Relaxed surfaces of Ti8W2Os (C2/m)

Miller indices refer to the conventional cell with roughly a = 15.0 Å, b = 4.5 Å, c = 5.2 Å, beta = 91.0°. A slab's termination, or an adsorbate's site, needn't be the most stable one. Unless it was free, the lattice is the bulk crystal's, which may come from another functional.

A (511) slab (10 Os, 80 Ti and 20 W atoms), relaxed in r2SCAN with the first 40 atoms held:
110
Lattice="13.1936 0 0 -6.2614 12.033 0 0 0 25.6426" pbc="T T F"
W 3.187 5.138 10.866
W 6.653 11.155 10.866
Ti 0.017 4.374 11.08
Ti 3.483 10.391 11.08
Ti 10.267 3.714 11.194
Ti 0.54 9.731 11.194
Os 7.092 2.879 11.53
Os -2.635 8.895 11.53
Ti 3.918 2.043 11.865
Ti 7.384 8.059 11.865
Ti 0.974 1.383 11.98
Ti 4.44 7.399 11.98
W 10.998 0.619 12.193
W 1.27 6.636 12.193
Ti -1.922 5.81 12.506
Ti 1.544 11.826 12.506
Ti 8.22 5.151 12.581
Ti -1.508 11.168 12.581
Ti 5.189 4.455 12.726
Ti -4.538 10.472 12.726
Ti 2.138 3.796 12.802
Ti 5.604 9.813 12.802
W -1.055 2.971 13.114
W 2.411 8.987 13.114
Ti 8.969 2.207 13.328
Ti -0.759 8.224 13.328
Ti 6.025 1.547 13.442
Ti -3.702 7.563 13.442
Os 2.851 0.711 13.777
Os 6.317 6.728 13.777
Ti 3.142 5.892 14.113
Ti 6.608 11.909 14.113
Ti 0.199 5.232 14.227
Ti 3.665 11.249 14.227
W 10.222 4.468 14.441
W 0.495 10.485 14.441
Ti 3.978 2.984 14.829
Ti 7.029 3.643 14.753
Ti 7.444 9 14.829
Ti -2.698 9.659 14.753
Ti 8.916 0.338 7.435
Ti -0.812 6.355 7.435
Ti 9.434 5.64 7.622
Ti -0.294 11.656 7.622
Ti 3.277 3.897 7.861
Ti 6.743 9.914 7.861
W 6.359 5.02 7.989
W -3.368 11.036 7.989
Ti 7.011 2.137 8.215
Ti 0.026 3.517 8.246
Ti -2.717 8.154 8.215
Ti 3.492 9.533 8.246
Ti 10.212 2.792 8.311
Ti 0.484 8.808 8.311
W 4.058 1.197 8.694
W 7.524 7.214 8.694
Ti 0.879 0.483 8.867
Ti 4.345 6.499 8.867
Ti 1.375 5.794 8.991
Ti 4.841 11.811 8.991
Os -1.86 5.061 9.276
Os 1.606 11.077 9.276
Ti 8.155 4.27 9.591
Ti -1.572 10.287 9.591
Ti 5.193 3.558 9.764
Ti -4.534 9.574 9.764
W 2.077 2.819 9.896
W 5.543 8.836 9.896
Ti 12.101 2.006 10.203
Ti 2.373 8.022 10.203
Ti 8.992 1.34 10.271
Ti -0.736 7.357 10.271
Ti 5.979 0.639 10.472
Ti 9.445 6.655 10.472
Ti 6.336 5.941 10.598
Ti -3.391 11.958 10.598
Ti 0.972 2.26 15.016
Ti 4.438 8.276 15.016
Ti 11.038 1.601 15.072
Ti 1.311 7.617 15.072
W 7.83 0.748 15.421
W -1.897 6.765 15.421
Ti 4.726 0.022 15.543
Ti 8.192 6.039 15.543
Ti 5.241 5.341 15.737
Ti -4.486 11.358 15.737
Os 2.063 4.548 16.04
Os 5.529 10.564 16.04
Ti -1.123 3.787 16.297
Ti 2.343 9.803 16.297
Ti 9.107 3.07 16.461
Ti -0.621 9.087 16.461
W 5.878 2.364 16.646
W -3.85 8.381 16.646
Ti -0.314 0.837 17.025
Ti 3.152 6.853 17.025
Ti 2.918 1.467 17.099
Ti 6.384 7.483 17.099
Ti 9.926 0.155 17.167
Ti 0.198 6.172 17.167
W 7.029 4.586 17.34
W -2.699 10.602 17.34
Ti 10.131 5.61 17.432
Ti 0.404 11.626 17.432
Ti 3.951 3.942 17.679
Ti 7.417 9.959 17.679
Os 11.07 2.284 17.85
Ti 0.976 3.252 17.863
Os 1.343 8.3 17.85
Ti 4.442 9.269 17.863

A (510) slab (10 Os, 80 Ti and 20 W atoms, net moment 4.5 μB), relaxed in r2SCAN:
110
Lattice="10.5341 0 0 -0.0913 13.5643 0 0 0 27.2262" pbc="T T F"
Ti 4.682 5.244 7.817
Ti 9.951 5.237 7.802
Os 5.329 0.03 7.877
Ti 9.933 9.899 7.873
Ti 4.713 10.079 7.919
Ti 4.051 2.303 8.14
Ti 9.242 2.382 8.208
Ti 8.126 12.631 8.439
Ti 3.01 12.669 8.446
W 8.719 7.5 8.54
W 3.451 7.59 8.553
Ti 2.223 4.581 8.766
Ti 7.483 4.598 8.773
Ti 0.867 7.068 9.07
Ti 6.107 7.087 9.074
W 2.039 9.779 9.141
W 7.342 9.759 9.147
Ti 6.736 1.515 9.233
Ti 1.456 1.561 9.227
Ti 0.438 12.007 9.564
Ti 5.705 12.075 9.682
Os -0.005 3.8 9.862
Os 5.256 3.818 9.862
Ti 9.462 0.708 10.235
Ti 4.231 0.727 10.309
Ti 4.799 9.024 10.311
Ti 10.08 8.995 10.306
Ti 3.887 6.039 10.588
Ti 9.168 6.027 10.605
W 3.352 11.332 10.744
W 8.651 11.331 10.708
Ti 3.013 3.087 10.884
Ti 8.286 3.086 10.886
Ti 2.245 8.187 11.275
Ti 7.507 8.175 11.265
W 1.961 0.006 11.414
W 7.272 0.008 11.494
Ti 1.397 5.284 11.687
Ti 6.66 5.284 11.683
Ti 1.154 10.603 11.843
Ti 6.463 10.585 11.867
Ti 0.475 2.294 12.039
Ti 5.742 2.329 12.072
Os 0.012 7.511 12.426
Os 5.277 7.516 12.431
Ti 4.808 12.787 12.627
Ti 10.086 12.789 12.592
Ti 9.442 4.441 12.941
Ti 4.16 4.455 12.951
Ti 3.866 9.829 13.069
Ti 9.133 9.826 13.068
W 8.691 1.538 13.215
W 3.431 1.556 13.213
Ti 8.285 6.798 13.439
Ti 3.033 6.796 13.455
Ti 2.234 12.068 13.771
Ti 7.517 12.066 13.787
W 1.928 3.743 14.013
W 7.202 3.762 14.011
Ti 1.401 9.035 14.158
Ti 6.669 9.038 14.159
Ti 1.198 0.845 14.276
Ti 6.451 0.859 14.285
Ti 0.459 6.077 14.599
Ti 5.715 6.074 14.634
Os -0.01 11.348 14.795
Os 5.255 11.353 14.8
Ti 4.884 3.006 15.187
Ti 10.151 2.97 15.154
Ti 4.113 8.261 15.383
Ti 9.339 8.279 15.359
Ti 3.961 0.016 15.54
Ti 9.233 0.015 15.543
W 8.62 5.291 15.732
W 3.397 5.293 15.812
Ti 3.022 10.677 15.951
Ti 8.294 10.689 15.962
Ti 2.345 2.212 16.342
Ti 7.607 2.214 16.34
W 1.915 7.532 16.483
W 7.15 7.532 16.519
Ti 1.38 12.825 16.638
Ti 6.633 12.837 16.621
Ti 1.127 4.573 16.918
Ti 0.468 9.839 16.915
Ti 5.721 9.869 16.92
Ti 6.431 4.592 16.992
Os 0.102 1.482 17.364
Os 5.363 1.499 17.365
Ti 10.097 6.789 17.544
Ti 4.829 6.857 17.662
Ti 3.902 3.739 17.999
Ti 9.156 3.785 17.994
W 3.228 9.085 18.085
W 8.459 9.105 18.079
Ti 4.4 11.796 18.156
Ti 9.694 11.777 18.152
Ti 3.135 0.719 18.46
Ti 8.41 0.701 18.453
W 1.816 11.273 18.673
W 7.082 11.364 18.686
Ti 2.257 6.195 18.781
Ti 7.676 6.233 18.787
Ti 6.65 2.918 19.018
Ti 1.307 2.997 19.086
Os 0.03 5.27 19.349
Ti 0.554 8.785 19.307
Ti 0.676 0.056 19.409
Ti 5.942 0.062 19.425
Ti 5.868 8.965 19.353

A (801) slab (6 Os, 48 Ti and 12 W atoms, net moment 5.9 μB), relaxed in r2SCAN with the first 26 atoms held:
66
Lattice="4.5244 0 0 2.2622 22.445 0 0 0 24.8893" pbc="T T F"
Ti 2.262 4.433 10.429
Ti 4.524 6.086 10.492
Ti 2.262 1.344 10.884
Ti 4.524 3.093 10.884
Os 2.262 22.244 11.07
Ti 2.262 18.949 11.257
Ti 4.524 20.699 11.257
Ti 2.262 15.956 11.649
Ti 4.524 17.609 11.712
W 4.524 14.304 11.927
W 2.262 12.704 11.97
Ti 2.262 9.399 12.186
Ti 4.524 11.052 12.249
Ti 2.262 6.309 12.641
Ti 4.524 8.059 12.641
Os 4.524 4.764 12.827
Ti 4.524 1.469 13.014
Ti 2.262 3.219 13.014
Ti 2.262 20.921 13.406
Ti 2.262 0.129 13.468
W 2.262 17.669 13.727
W 4.524 19.269 13.684
Ti 2.262 14.364 13.943
Ti 4.524 16.017 14.006
Ti 2.262 11.274 14.398
Ti 4.524 13.024 14.398
Ti 4.524 13.677 7.515
Ti 2.262 15.848 7.513
Ti 4.524 10.811 7.805
Os 2.262 12.219 7.818
Ti 2.262 9.067 7.931
Ti 4.524 7.484 8.043
Ti 2.262 5.863 8.2
W 2.262 2.738 8.62
W 4.524 4.224 8.564
Ti 4.524 22.021 8.621
Ti 4.524 1.172 8.822
Ti 4.524 18.708 9.159
Ti 2.262 20.575 9.189
Ti 4.524 15.753 9.417
Os 2.262 17.256 9.445
Ti 2.262 14.077 9.478
Ti 2.262 10.96 9.94
Ti 4.524 12.61 9.954
W 4.524 9.27 10.091
W 2.262 7.708 10.193
Os 4.524 9.727 14.59
Ti 4.524 6.449 14.771
Ti 2.262 8.193 14.772
Ti 4.524 3.397 15.206
Ti 2.262 4.99 15.17
W 4.524 0.225 15.379
W 2.262 1.769 15.456
Ti 4.524 21.108 15.687
Ti 2.262 19.474 15.822
Ti 4.524 17.941 15.973
Os 4.524 14.754 16.13
Ti 2.262 16.176 16.077
Ti 4.524 11.379 16.476
Ti 2.262 13.276 16.46
Ti 4.524 8.334 16.827
W 2.262 6.729 16.97
Ti 2.262 9.943 17.029
W 4.524 5.278 17.056
Ti 4.524 1.796 17.412
Ti 2.262 3.6 17.428

A (111) slab (8 Os, 64 Ti and 16 W atoms), relaxed in r2SCAN:
88
Lattice="7.8216 0 0 -2.4941 13.6612 0 0 0 28.166" pbc="T T F"
Ti 5.811 0.254 7.545
Ti 4.564 7.084 7.545
W 2.484 2.074 8.232
Ti 5.018 2.968 8.231
W 1.237 8.904 8.232
Ti 3.77 9.798 8.231
Ti -0.043 3.393 8.477
Ti -1.29 10.224 8.477
Ti 2.599 4.626 8.777
Ti 1.352 11.456 8.777
Os 5.128 5.479 9.241
Os 3.881 12.309 9.241
Ti -0.172 6.36 9.303
Ti -1.419 13.191 9.303
Ti 3.838 0.482 9.487
Ti 2.591 7.313 9.487
Ti 6.447 1.26 10.041
Ti 5.2 8.09 10.041
W 1.286 2.195 10.381
W 0.039 9.026 10.381
Ti 3.886 2.949 10.669
Ti 6.468 3.968 10.74
Ti 2.639 9.78 10.669
Ti 5.221 10.799 10.74
W 1.203 4.816 11.13
W -0.044 11.646 11.13
Ti 3.824 5.691 11.513
Ti 2.577 12.521 11.513
Ti 6.596 6.402 11.888
Ti 5.349 13.232 11.888
Ti 2.626 0.571 12.116
Ti 1.379 7.402 12.116
Os 5.135 1.445 12.408
Os 3.888 8.275 12.408
Ti -0.137 2.267 12.746
Ti -1.384 9.097 12.746
Ti 2.464 3.294 12.92
Ti 1.217 10.124 12.92
Ti 5.167 4.015 13.366
Ti 3.92 10.846 13.366
W -0.011 4.933 13.641
W -1.258 11.764 13.641
Ti 2.625 5.702 14.081
Ti 5.105 6.773 14.085
Ti 1.378 12.533 14.081
Ti 3.858 13.603 14.085
W 1.167 0.711 14.525
W -0.08 7.542 14.525
Ti 3.81 1.629 14.799
Ti 2.563 8.46 14.799
Ti 6.514 2.35 15.246
Ti 5.267 9.181 15.246
Ti 1.293 3.378 15.42
Ti 0.046 10.208 15.42
Os 3.842 4.2 15.758
Os 2.595 11.03 15.758
Ti 6.351 5.073 16.05
Ti 5.104 11.903 16.05
Ti 1.134 6.073 16.278
Ti -0.113 12.904 16.278
Ti 3.907 6.784 16.653
Ti 2.66 13.615 16.653
W -0.048 0.828 17.036
W -1.295 7.659 17.036
Ti 2.509 1.676 17.426
Ti 1.262 8.507 17.426
Ti 5.091 2.695 17.497
Ti 3.844 9.525 17.497
W -0.13 3.449 17.785
W -1.377 10.28 17.785
Ti 2.53 4.385 18.125
Ti 1.283 11.215 18.125
Ti 5.14 5.162 18.679
Ti 3.893 11.993 18.679
Os 3.85 0.166 18.925
Ti 0.08 6.115 18.863
Os 2.603 6.996 18.925
Ti -1.167 12.945 18.863
Ti 6.378 1.019 19.389
Ti 5.131 7.849 19.389
Ti 1.199 2.251 19.689
Ti -0.048 9.082 19.689
Ti 3.96 2.677 19.935
W 6.494 3.571 19.934
Ti 2.713 9.507 19.935
W 5.247 10.401 19.934
Ti 3.167 5.391 20.62
Ti 1.92 12.221 20.62

A (31-1) slab (8 Os, 64 Ti and 16 W atoms), relaxed in r2SCAN with the first 32 atoms held:
88
Lattice="10.1054 0 0 -3.9332 12.4399 0 0 0 25.7659" pbc="T T F"
Ti 8.109 2.624 10.969
Ti 1.09 8.844 10.969
Ti 6.142 0.558 11.172
Ti -0.877 6.778 11.172
Ti 7.051 5.272 11.5
Ti 0.031 11.492 11.5
Ti 5.152 3.231 11.791
Ti -1.867 9.451 11.791
W 3.017 1.404 11.964
W 6.103 7.624 11.964
W 4.145 5.685 12.255
W -2.874 11.905 12.255
Ti 2.01 3.859 12.428
Ti 5.096 10.079 12.428
Ti 0.112 1.818 12.719
Ti 3.198 8.038 12.719
Ti 8.039 0.312 13.047
Ti 1.02 6.532 13.047
Ti -0.947 4.465 13.249
Ti 2.139 10.685 13.249
Os 7.114 2.653 13.529
Os 0.095 8.873 13.529
Ti 5.071 0.841 13.808
Ti -1.949 7.061 13.808
Ti 6.19 4.995 14.01
Ti -0.829 11.215 14.01
Ti 4.012 3.488 14.338
Ti -3.007 9.708 14.338
Ti 2.114 1.447 14.629
Ti 5.2 7.667 14.629
W 3.065 5.841 14.802
W 6.151 12.061 14.802
Ti 4.297 3.949 7.515
Ti -2.723 10.169 7.515
Ti 1.995 1.664 7.747
Ti 5.081 7.884 7.747
Os 3.077 6.157 8.193
Os 6.163 12.377 8.193
Ti 9.115 2.348 8.288
Ti 1.073 4.373 8.255
Ti 2.096 8.568 8.288
Ti 4.159 10.593 8.255
Ti 6.934 0.761 8.481
Ti -0.085 6.981 8.481
Ti 8.092 4.982 8.976
Ti 1.073 11.202 8.976
W 6.087 3.091 9.284
W -0.932 9.311 9.284
W 4.132 1.292 9.491
W 7.218 7.512 9.491
Ti 5.136 5.651 9.636
Ti -1.884 11.871 9.636
Ti 3.158 3.671 9.814
Ti 6.244 9.891 9.814
Ti 0.965 2.072 10.161
Ti 4.051 8.292 10.161
Ti 9.078 0.033 10.411
Ti 2.059 6.253 10.411
Os 0.017 4.427 10.65
Os 3.103 10.647 10.65
W 1.109 3.955 15.117
W 4.195 10.174 15.117
Ti 9.119 2.096 15.261
Ti 2.1 8.316 15.261
Ti 7.132 0.136 15.615
Ti 0.113 6.356 15.615
Ti 8.054 4.696 15.929
Ti 1.035 10.916 15.929
Ti 6.076 2.696 16.092
Ti -0.943 8.916 16.092
Os 4.072 0.896 16.245
Os 7.158 7.116 16.245
Ti 5.176 5.368 16.522
Ti -1.844 11.588 16.522
Ti 3.236 3.277 16.914
Ti 6.322 9.497 16.914
Ti 1.037 1.674 17.272
Ti 4.123 7.894 17.272
W -0.051 4.075 17.436
Ti 2.084 5.878 17.399
W 3.035 10.295 17.436
Ti 5.17 12.098 17.399
W 8.22 2.138 17.665
W 1.201 8.358 17.665
Ti 5.908 0.391 17.958
Ti -1.112 6.611 17.958
Ti 7.049 4.117 18.365
Ti 0.03 10.337 18.365
